Relaxed crystal structures

CeNb2Sb4 (P4/mmm), relaxed in r2SCAN+rVV10:
{"group": "P4/mmm", "cell": {"a": 4.806, "c": 7.776}, "sites": [["Ce", "1a", 0, 0, 0], ["Nb", "1b", 0, 0, 0.5], ["Nb", "1d", 0.5, 0.5, 0.5], ["Sb", "4i", 0, 0.5, 0.2848]]}

CeNb2Sb4 (P21/m), relaxed in r2SCAN+rVV10:
{"group": "P2_1/m", "cell": {"a": 6.512, "b": 6.081, "c": 17.727, "beta": 90.96}, "sites": [["Ce", "2e", 0.0015, 0.25, 0.1401], ["Ce", "2e", 0.49, 0.25, 0.8625], ["Nb", "4f", 0.2508, 0.5014, 0.5565], ["Nb", "4f", 0.2678, 0.0009, 0.3019], ["Sb", "2e", 0.3725, 0.25, 0.6824], ["Sb", "2e", 0.385, 0.25, 0.4328], ["Sb", "2e", 0.5117, 0.25, 0.2035], ["Sb", "2e", 0.8842, 0.25, 0.5712], ["Sb", "2e", 0.9042, 0.25, 0.3224], ["Sb", "2e", 0.9906, 0.25, 0.7953], ["Sb", "4f", 0.2447, -0.0003, 0.0013]]}

CeNb2Sb4 (C2/m), relaxed in r2SCAN+rVV10:
{"group": "C2/m", "cell": {"a": 10.155, "b": 3.826, "c": 9.175, "beta": 105.91}, "sites": [["Ce", "2d", 0.5, 0, 0.5], ["Nb", "4i", 0.1083, 0, 0.1449], ["Sb", "4i", 0.3835, 0, 0.099], ["Sb", "4i", 0.7549, 0, 0.3465]]}

CeNb2Sb4 (Cmmm), relaxed in r2SCAN+rVV10:
{"group": "Cmmm", "cell": {"a": 5.999, "b": 15.123, "c": 4.137}, "sites": [["Ce", "2a", 0, 0, 0], ["Nb", "4e", 0.25, 0.25, 0], ["Sb", "4i", 0, 0.4017, 0], ["Sb", "4j", 0, 0.1628, 0.5]]}
